Relaxed surfaces of KV4O10F (Cmc21)

Miller indices refer to the conventional cell with roughly a = 11.4 Å, b = 9.2 Å, c = 9.2 Å. A slab's termination, or an adsorbate's site, needn't be the most stable one. Unless it was free, the lattice is the bulk crystal's, which may come from another functional.

A (100) slab (4 F, 4 K, 40 O and 16 V atoms), relaxed in r2SCAN:
64
Lattice="9.1629 0 0 0 9.2306 0 0 0 26.9491" pbc="T T F"
K 7.722 4.758 7.83
F 7.281 7.206 7.915
O 5.407 8.782 9.201
O 3.34 1.538 9.436
O 5.671 5.976 9.38
O 3.531 4.111 9.55
O 0.918 4.132 9.741
V 6.688 7.632 9.669
O 8.149 8.834 9.682
O 2.071 7.499 9.814
O 0.862 1.6 9.879
O 7.175 3.09 9.888
V 2.244 2.906 10.114
O 8.279 6.125 10.076
V 4.452 0.562 10.307
V 4.628 5.142 10.437
V 9.064 0.526 10.773
V 0.08 5.13 10.928
O 5.461 1.534 11.167
O 6.497 7.603 11.265
O 3.749 6.209 11.366
V 2.244 7.555 11.379
V 6.965 3.003 11.476
O 3.634 8.836 11.478
O 5.503 4.174 11.568
O 2.412 2.91 11.685
O 7.995 1.404 11.771
O 1.2 6.021 11.846
O 0.914 8.744 11.777
O 8.25 4.132 11.999
K 5.839 0.008 13.369
F 6.485 2.722 13.438
F 2.678 7.337 13.511
K 3.324 4.623 13.58
O 0.913 8.747 14.95
O 7.963 1.406 15.103
O 8.249 4.128 15.172
O 1.168 6.019 15.178
O 6.751 7.525 15.264
O 3.66 8.789 15.381
O 5.529 4.221 15.471
V 2.197 7.618 15.473
O 5.414 1.594 15.583
V 6.919 2.94 15.57
O 2.666 2.988 15.684
O 3.702 6.149 15.782
V 9.083 0.514 16.021
V 0.099 5.141 16.176
V 4.535 0.527 16.512
V 4.711 5.177 16.642
V 6.918 7.521 16.835
O 0.884 1.51 16.873
O 7.092 2.883 17.135
O 8.301 6.215 17.071
O 1.988 7.706 17.061
O 8.245 8.747 17.208
V 2.475 3.017 17.28
O 1.014 4.218 17.267
O 5.632 8.726 17.399
O 5.822 6.154 17.513
O 3.492 1.361 17.569
O 3.756 4.167 17.748
F 1.882 2.59 19.034
K 1.441 0.142 19.119

A (100) slab (4 F, 4 K, 40 O and 16 V atoms), relaxed in r2SCAN with the first 22 atoms held:
64
Lattice="9.1629 0 0 0 9.2306 0 0 0 25.4086" pbc="T T F"
V 4.49 0.528 10.352
V 4.673 5.143 10.352
V 9.071 0.528 10.902
V 0.092 5.143 10.902
O 5.432 1.555 11.235
O 3.731 6.17 11.235
O 2.576 3.004 11.382
V 6.939 2.981 11.449
V 2.224 7.596 11.449
O 6.587 7.619 11.382
O 5.488 4.171 11.523
O 3.675 8.786 11.523
O 7.949 1.4 11.845
O 1.214 6.015 11.845
O 8.227 4.141 11.934
O 0.936 8.756 11.934
K 5.809 0.001 13.475
F 6.441 2.728 13.475
K 3.354 4.616 13.475
F 2.722 7.343 13.475
O 8.227 4.141 15.015
O 0.936 8.756 15.015
K 1.259 0.151 7.871
F 1.776 2.653 7.93
K 7.904 4.767 7.871
F 7.387 7.268 7.93
O 3.655 4.151 9.29
O 5.508 8.767 9.29
O 3.381 1.396 9.404
O 5.782 6.011 9.404
O 0.909 4.212 9.704
O 8.254 8.827 9.704
V 2.357 3.008 9.782
V 6.806 7.623 9.782
O 7.157 3.017 9.864
O 2.006 7.632 9.864
O 0.856 1.569 10.063
O 8.307 6.185 10.063
O 8.055 1.41 15.155
O 1.108 6.025 15.155
O 2.591 2.776 15.309
O 6.572 7.392 15.309
O 5.493 4.175 15.433
O 3.67 8.79 15.433
V 6.925 2.962 15.524
V 2.238 7.578 15.524
O 5.495 1.513 15.693
O 3.668 6.129 15.693
V 9.109 0.48 16.096
V 0.054 5.096 16.096
V 4.54 0.494 16.594
V 4.623 5.109 16.594
V 2.34 2.789 16.865
V 6.822 7.405 16.865
O 0.932 1.496 17.026
O 8.231 6.111 17.026
O 7.157 3.006 17.083
O 1 4.06 17.102
O 2.006 7.621 17.083
O 8.163 8.676 17.102
O 3.442 1.434 17.541
O 3.592 4.03 17.48
O 5.721 6.049 17.541
O 5.57 8.645 17.48

A (110) slab (4 F, 4 K, 40 O and 16 V atoms), relaxed in r2SCAN:
64
Lattice="7.3087 0 0 0 9.2306 0 0 0 30.3403" pbc="T T F"
O 1.923 3.219 7.473
O 4.047 8.79 8.633
O 3.287 6.042 8.825
F 6.933 2.746 8.891
V 1.384 2.83 8.898
K 6.682 9.126 9.121
O 1.855 1.173 9.263
V 3.443 0.47 9.794
O 4.895 4.201 10.043
O 4.597 1.681 10.065
O 2.009 3.933 10.08
V 3.39 5.113 10.096
O 5.501 7.533 10.95
V 5.429 2.973 11.259
O 3.232 8.745 11.266
O 3.357 6.066 11.542
O 6.578 1.478 11.607
O 6.727 4.086 11.952
V 4.342 7.56 12.048
O 4.339 2.994 12.405
V 6.577 0.582 13.092
O 5.396 6.201 13.188
O 0.696 8.776 13.201
O 5.165 8.851 13.207
V 6.666 5.152 13.339
O 0.823 6.022 13.554
F 3.03 7.393 13.71
K 3.418 4.698 14.323
O 6.517 1.6 14.385
V 1.121 7.633 14.531
O 6.278 4.222 14.74
O 1.296 3.067 14.997
O 7.062 7.682 15.343
O 2.079 8.837 15.601
V 7.236 3.017 15.809
K 4.94 0.083 16.017
O 1.841 6.215 15.955
F 5.327 2.778 16.631
O 0.226 1.406 16.786
V 1.691 0.537 17.001
O 0.353 4.161 17.139
O 3.193 4.236 17.133
O 2.962 1.586 17.153
V 1.781 5.198 17.248
O 4.019 7.609 17.935
V 4.015 2.945 18.292
O 1.631 8.701 18.388
O 1.78 6.094 18.733
O 5.001 1.45 18.799
O 5.125 4.129 19.074
V 2.928 7.588 19.081
O 2.856 2.918 19.39
V 4.968 0.498 20.244
O 3.76 6.297 20.275
O 6.349 8.548 20.26
O 3.462 8.816 20.297
V 4.915 5.085 20.547
O 6.502 5.788 21.078
K 1.675 4.51 21.22
F 1.425 7.361 21.449
V 6.974 7.446 21.442
O 5.071 1.427 21.515
O 4.311 4.175 21.708
O 6.434 7.834 22.867

A (111) slab (4 F, 4 K, 40 O and 16 V atoms), relaxed in r2SCAN with the first 27 atoms held:
64
Lattice="7.3087 0 0 1.565 11.6693 0 0 0 26.4613" pbc="T T F"
V 0.925 0.854 11.343
O 4.421 9.831 11.327
V 4.819 6.566 11.502
O 6.956 1.778 11.827
O 3.38 7.429 11.811
O 2.089 10.917 11.83
K 6.539 11.538 11.755
V 5.844 3.541 11.878
O 4.659 4.887 12.034
V 3.056 9.312 11.96
O 2.364 1.371 12.1
O 6.097 7.267 12.274
F 1.166 8.573 12.502
F 4.578 2.327 13.034
O 0.841 6.179 13.427
O 6.696 3.762 13.536
O 2.258 3.705 13.562
O 3.485 9.43 13.704
O 6.356 9.42 13.765
V 2.688 1.988 13.886
O 3.465 0.06 14.049
V 7.209 7.759 13.968
V 0.81 4.593 14.053
V 4.934 10.129 14.439
O 1.322 1.506 14.547
O 6.117 7.068 14.899
O 8.393 8.249 15.231
O 2.059 10.536 7.63
O 3.505 7.496 7.779
O 6.309 1.741 7.874
O 4.869 4.562 7.962
O 8.16 8.064 8.062
O 3.637 2.137 8.16
V 2.24 8.802 8.303
V 7.075 0.242 8.493
V 4.992 2.82 8.568
V 4.073 6.032 8.595
O 7.52 11.257 9.405
O 2.864 5.502 9.481
O 1.041 0.839 9.587
O 5.255 6.638 9.799
O 2.385 8.956 9.955
O 5.049 2.776 10.304
K 8.116 6.775 10.552
O 6.974 4.337 11.081
O 3.667 2.295 15.423
O 0.687 4.553 15.712
K 6.39 2.264 15.8
O 4.937 9.931 16.142
O 3.103 5.496 16.226
O 7.24 11.514 16.712
V 8.213 8.122 17.008
V 3.344 2.176 17.143
V 1.944 5.061 17.219
O 8.036 6.412 17.433
V 6.046 10.781 17.441
O 3.208 0.469 17.511
O 1.981 3.277 17.533
K 4.659 7.275 17.525
O 6.816 9.001 17.537
O 2.265 8.662 17.653
O 4.666 2.744 17.83
F 2.737 5.494 18.755
F 6.242 10.854 19.175

A (310) slab (6 F, 6 K, 60 O and 24 V atoms), relaxed in r2SCAN with the first 38 atoms held:
96
Lattice="9.2306 0 0 0 14.8773 0 0 0 27.6952" pbc="T T F"
K 4.616 13.958 11.624
O 1.4 9.09 11.878
O 8.756 1.904 12.122
O 4.141 8.867 12.066
O 6.015 1.682 12.31
K 0.001 11.69 12.564
V 0.528 3.249 12.682
V 5.143 3.079 12.752
V 7.596 5.762 12.828
O 6.015 6.847 12.807
O 8.756 7.137 12.783
F 2.728 11.107 12.806
O 3.004 5.411 12.901
V 7.596 0.9 13.063
O 6.17 4.288 13.206
O 3.004 0.601 13.259
O 8.786 4.45 13.451
O 8.786 14.409 13.55
O 6.17 14.468 13.838
O 1.555 2.716 13.858
O 4.171 2.775 14.145
O 4.171 12.734 14.244
O 7.619 1.706 14.436
O 1.555 12.896 14.489
V 2.981 1.406 14.633
O 7.619 11.773 14.794
F 7.343 6.077 14.89
O 4.141 10.046 14.912
O 1.4 10.337 14.888
V 2.981 11.422 14.867
V 0.528 14.104 14.943
V 5.143 13.935 15.014
K 4.616 5.493 15.131
O 1.4 0.625 15.385
O 4.141 0.402 15.573
O 8.756 8.317 15.629
O 6.015 8.094 15.818
K 0.001 3.225 16.071
O 1.474 11.775 7.629
O 4.174 11.521 7.854
O 7.557 0.313 8.569
O 6.28 10.092 8.665
O 8.833 10.12 8.654
V 0.667 11.484 8.946
K 0.229 5.085 9.124
V 5.179 11.401 9.051
O 6.027 13.03 9.248
O 8.884 12.956 9.374
F 2.687 4.728 9.481
V 7.485 13.931 9.514
O 2.972 9.03 9.742
V 7.564 9.438 9.775
O 8.736 8.004 10.093
O 1.677 11.217 10.324
O 6.237 8.181 10.375
O 4.328 11.146 10.55
O 4.241 6.322 10.772
O 1.562 6.477 11.009
V 2.944 9.948 11.02
O 7.6 10.436 11.012
F 7.334 14.452 11.248
V 3.053 5.077 11.318
O 7.641 5.348 11.286
O 4.162 3.598 11.421
O 1.385 3.892 11.408
V 5.155 7.594 11.524
V 0.541 7.695 11.452
V 5.157 9.488 16.243
V 0.54 9.589 16.171
O 6 13.292 16.287
O 8.778 13.585 16.274
F 2.718 2.732 16.447
O 3.025 11.836 16.409
V 7.668 12.106 16.377
O 2.984 6.747 16.683
V 7.559 7.236 16.675
O 6.178 10.706 16.686
O 8.856 10.862 16.923
O 8.943 6.038 17.146
O 1.622 9.003 17.32
O 6.293 5.967 17.372
O 4.121 9.179 17.602
V 2.949 7.746 17.92
O 7.587 8.154 17.953
V 2.869 3.253 18.181
F 7.302 12.456 18.214
O 4.269 4.227 18.322
O 1.412 4.153 18.447
V 0.564 5.782 18.644
K 4.845 12.099 18.571
V 5.282 5.7 18.749
O 1.665 7.091 19.03
O 4.218 7.064 19.042
O 2.941 1.994 19.126
O 8.789 5.662 19.841
O 6.09 5.408 20.066
